Relaxed structures from a DFT study of W substituting for Al at the Σ3 (112)[1-10] symmetric tilt grain boundary in CsCl-type RuAl

They can include metastable forms and reference structures, such as a clean host or a free molecule. Learned potentials proposed many of the starting structures, and made any amorphous part.

A bicrystal and its third vector (Al87Ru88W), relaxed in r2SCAN:
176
Lattice="8.4373 5.1668 0.0001 -8.4373 5.1668 0 0 0.0003 27.0936" pbc="T T T"
Al 1.055 0.951 0
Ru -3.164 3.515 -0.001
Ru 1.054 3.515 0
Ru 5.273 3.517 0
Al -3.164 6.118 0
Al 1.054 6.118 0
Al 5.272 6.118 0
Ru 1.054 8.684 0
Ru -5.273 5.133 1.255
Ru -1.055 5.131 1.255
Ru 3.163 5.133 1.255
Ru 7.382 5.132 1.255
Al -1.055 2.57 1.362
Al 3.163 2.571 1.362
Al -1.055 7.736 1.362
Al 3.164 7.738 1.362
Ru 1.054 1.678 2.456
Al -3.164 4.268 2.518
Al 1.054 4.268 2.518
Al 5.272 4.268 2.518
Ru -3.166 6.846 2.455
Ru 1.055 6.846 2.455
Ru 5.273 6.845 2.456
Al 1.055 9.434 2.518
Al -1.055 0.877 3.747
Ru -5.274 3.453 3.737
Ru -1.055 3.453 3.737
Ru 3.163 3.453 3.737
Al -5.274 6.043 3.746
Al -1.055 6.04 3.738
Al 3.163 6.043 3.746
Ru -1.055 8.621 3.737
Al -3.165 2.572 4.922
Al 1.054 2.572 4.922
Ru -7.383 5.163 4.932
Ru -3.164 5.163 4.931
Ru 1.054 5.164 4.931
Ru 5.272 5.163 4.932
Al -3.166 7.739 4.922
Al 1.056 7.739 4.922
Ru -1.055 1.737 6.168
Al -5.272 4.323 6.169
Al -1.055 4.319 6.17
Al 3.161 4.323 6.169
Ru -5.275 6.905 6.17
Ru -1.055 6.9 6.156
Ru 3.164 6.905 6.169
Al -1.055 9.487 6.169
Al 1.054 0.851 7.368
Ru -3.166 3.435 7.369
Ru 1.056 3.435 7.369
Ru 5.268 3.436 7.366
Al -3.164 6.018 7.366
Al 1.053 6.018 7.366
Al 5.273 6.018 7.368
Ru 1.059 8.603 7.366
Al -1.055 2.598 8.615
Al 3.165 2.599 8.619
Ru -5.272 5.175 8.602
Ru -1.055 5.17 8.602
Ru 3.161 5.175 8.602
Ru 7.382 5.171 8.601
Al -1.055 7.755 8.575
Al 3.162 7.766 8.619
Ru 1.053 1.721 9.803
Al -3.162 4.298 9.794
Al 1.051 4.298 9.794
Al 5.274 4.3 9.79
Ru -3.155 6.89 9.801
Ru 1.044 6.89 9.801
Ru 5.274 6.888 9.803
Al 1.053 9.467 9.79
Al -1.055 0.891 11.014
Al -1.055 6.044 11.021
Al -5.263 6.087 11.014
Al 3.153 6.087 11.014
Ru -5.276 3.505 11.084
Ru -1.055 3.485 11.094
Ru 3.166 3.505 11.084
Ru -1.055 8.624 11.056
Al -3.172 2.607 12.181
Al 1.062 2.607 12.181
Al -3.18 7.769 12.184
Al 1.07 7.769 12.184
Ru -7.403 5.206 12.256
Ru -3.169 5.214 12.285
Ru 1.059 5.214 12.286
Ru 5.293 5.206 12.256
Ru -1.055 1.658 13.546
Al -5.295 4.23 13.546
Al 3.184 4.23 13.546
Al -1.055 4.259 13.546
Ru -5.299 6.813 13.547
Ru 3.188 6.813 13.546
Ru -1.055 6.893 13.546
W -1.055 9.429 13.546
Ru -7.403 5.206 14.837
Ru -3.17 5.214 14.807
Ru 1.059 5.214 14.807
Ru 5.293 5.206 14.837
Al -3.172 2.608 14.912
Al 1.062 2.608 14.912
Al -3.18 7.77 14.908
Al 1.07 7.77 14.908
Ru -5.276 3.506 16.008
Ru -1.055 3.485 15.998
Ru 3.165 3.506 16.008
Ru -1.055 8.625 16.037
Al -1.055 0.892 16.079
Al -1.055 6.044 16.072
Al -5.263 6.087 16.079
Al 3.153 6.087 16.079
Ru 1.053 1.722 17.29
Al -3.162 4.298 17.299
Al 1.051 4.298 17.299
Al 5.274 4.301 17.303
Ru -3.154 6.891 17.291
Ru 1.044 6.891 17.291
Ru 5.274 6.888 17.29
Al 1.053 9.467 17.303
Al -1.055 2.599 18.477
Al 3.165 2.599 18.473
Ru -5.272 5.175 18.491
Ru -1.055 5.171 18.49
Ru 3.161 5.175 18.491
Ru 7.382 5.172 18.492
Al -1.055 7.755 18.518
Al 3.162 7.766 18.473
Al 1.054 0.852 19.724
Ru -3.166 3.435 19.724
Ru 1.056 3.435 19.724
Ru 5.268 3.436 19.727
Al -3.164 6.019 19.727
Al 1.053 6.019 19.727
Al 5.273 6.018 19.724
Ru 1.059 8.603 19.727
Ru -1.055 1.737 20.925
Al -5.272 4.324 20.924
Al -1.055 4.32 20.923
Al 3.161 4.324 20.924
Ru -5.275 6.905 20.923
Ru -1.055 6.9 20.937
Ru 3.164 6.905 20.923
Al -1.055 9.487 20.923
Al -3.164 2.572 22.171
Al 1.054 2.572 22.171
Ru -7.383 5.163 22.161
Ru -3.164 5.164 22.162
Ru 1.054 5.164 22.162
Ru 5.272 5.163 22.161
Al -3.166 7.739 22.171
Al 1.056 7.739 22.171
Al -1.055 0.877 23.346
Al -5.274 6.043 23.346
Al 3.163 6.043 23.346
Ru -5.274 3.454 23.356
Ru -1.055 3.454 23.356
Ru 3.163 3.454 23.356
Al -1.055 6.041 23.355
Ru -1.055 8.621 23.356
Ru 1.054 1.679 24.637
Al -3.164 4.268 24.575
Al 1.054 4.268 24.575
Al 5.272 4.268 24.575
Ru -3.166 6.846 24.637
Ru 1.056 6.846 24.637
Ru 5.273 6.845 24.636
Al 1.055 9.435 24.575
Al -1.055 2.57 25.73
Al 3.163 2.571 25.731
Al -1.055 7.736 25.731
Al 3.164 7.738 25.731
Ru -5.273 5.133 25.837
Ru -1.055 5.132 25.838
Ru 3.163 5.133 25.837
Ru 7.382 5.132 25.837

A bicrystal and its third vector (Al43Ru44W), relaxed in r2SCAN:
88
Lattice="4.2186 5.1668 0.0002 -4.2186 5.1668 0.0002 0.0001 0.001 27.113" pbc="T T T"
Ru 1.057 3.518 0.001
Al -3.163 6.121 0.001
Al 1.054 6.121 0.001
Ru 1.052 8.685 0.001
Ru -1.055 5.136 1.257
Ru 3.164 5.135 1.257
Al -1.055 2.573 1.361
Al -1.055 7.738 1.365
Ru 1.053 1.68 2.458
Al -3.163 4.269 2.518
Al 1.054 4.269 2.518
Ru 1.056 6.847 2.458
Ru -1.055 3.454 3.737
Al -1.055 6.04 3.74
Al 3.164 6.044 3.748
Ru -1.055 8.622 3.74
Al 1.053 2.573 4.923
Ru -3.165 5.164 4.931
Ru 1.055 5.164 4.931
Al 1.056 7.739 4.923
Ru -1.055 1.737 6.17
Al -1.055 4.32 6.168
Al 3.164 4.321 6.172
Ru -1.055 6.901 6.158
Ru 1.052 3.434 7.368
Al -3.165 6.017 7.37
Al 1.055 6.017 7.37
Ru 1.057 8.601 7.368
Al -1.055 2.595 8.621
Ru -1.055 5.165 8.6
Ru 3.164 5.166 8.605
Al -1.055 7.747 8.583
Ru 1.055 1.722 9.806
Al -3.163 4.299 9.798
Al 1.054 4.299 9.798
Ru 1.054 6.889 9.806
Al -1.055 6.062 11.007
Al 3.164 6.06 11.022
Ru -1.054 3.492 11.099
Ru -1.054 8.629 11.062
Al 1.048 2.603 12.193
Al 1.062 7.769 12.193
Ru -3.182 5.206 12.267
Ru 1.072 5.206 12.267
Ru -1.055 1.656 13.558
Al -1.055 4.27 13.558
W 3.164 4.255 13.558
Ru -1.055 6.87 13.558
Ru -3.182 5.206 14.849
Ru 1.072 5.206 14.848
Al 1.048 2.603 14.923
Al 1.062 7.77 14.923
Ru -1.054 3.492 16.017
Al -1.055 6.062 16.109
Al 3.164 6.06 16.093
Ru -1.055 8.629 16.054
Ru 1.055 1.723 17.31
Al -3.163 4.299 17.317
Al 1.054 4.299 17.318
Ru 1.054 6.889 17.31
Al -1.055 2.595 18.495
Ru -1.055 5.165 18.516
Ru 3.164 5.167 18.51
Al -1.055 7.747 18.533
Ru 1.052 3.434 19.747
Al -3.164 6.017 19.746
Al 1.055 6.017 19.746
Ru 1.057 8.601 19.747
Ru -1.055 1.737 20.945
Al -1.055 4.32 20.947
Al 3.164 4.322 20.943
Ru -1.055 6.901 20.958
Al 1.053 2.573 22.193
Ru -3.165 5.164 22.184
Ru 1.055 5.164 22.184
Al 1.056 7.74 22.193
Ru -1.055 3.454 23.379
Al -1.055 6.041 23.376
Al 3.164 6.044 23.368
Ru -1.055 8.622 23.376
Al -3.163 4.27 24.597
Al 1.054 4.27 24.597
Ru 1.053 1.681 24.658
Ru 1.056 6.848 24.658
Al -1.055 2.573 25.754
Al -1.055 7.738 25.751
Ru -1.055 5.135 25.859
Ru 3.164 5.134 25.858

A bicrystal and its third vector (Al21Ru22W), relaxed in r2SCAN:
{"group": "Pmm2", "cell": {"a": 4.219, "b": 27.158, "c": 5.167}, "sites": [["Al", "1c", 0.5, 0, 0.8155], ["Al", "2g", 0, 0.0502, 0.5021], ["Al", "2g", 0, 0.1378, 0.8302], ["Al", "2g", 0, 0.2272, 0.1642], ["Al", "2g", 0, 0.3163, 0.5013], ["Al", "2g", 0, 0.4051, 0.8276], ["Al", "2h", 0.5, 0.0927, 0.1731], ["Al", "2h", 0.5, 0.1813, 0.5015], ["Al", "2h", 0.5, 0.2716, 0.835], ["Al", "2h", 0.5, 0.3612, 0.1663], ["Al", "2h", 0.5, 0.4495, 0.4947], ["Ru", "1b", 0, 0.5, 0.6713], ["Ru", "1c", 0.5, 0, 0.3188], ["Ru", "2g", 0, 0.0464, 0.0063], ["Ru", "2g", 0, 0.1377, 0.3309], ["Ru", "2g", 0, 0.2268, 0.6646], ["Ru", "2g", 0, 0.3168, 0.0024], ["Ru", "2g", 0, 0.4082, 0.3284], ["Ru", "2h", 0.5, 0.0905, 0.6742], ["Ru", "2h", 0.5, 0.1817, 0], ["Ru", "2h", 0.5, 0.2714, 0.335], ["Ru", "2h", 0.5, 0.3615, 0.6652], ["Ru", "2h", 0.5, 0.4522, 0.9917], ["W", "1b", 0, 0.5, 0.1735]]}
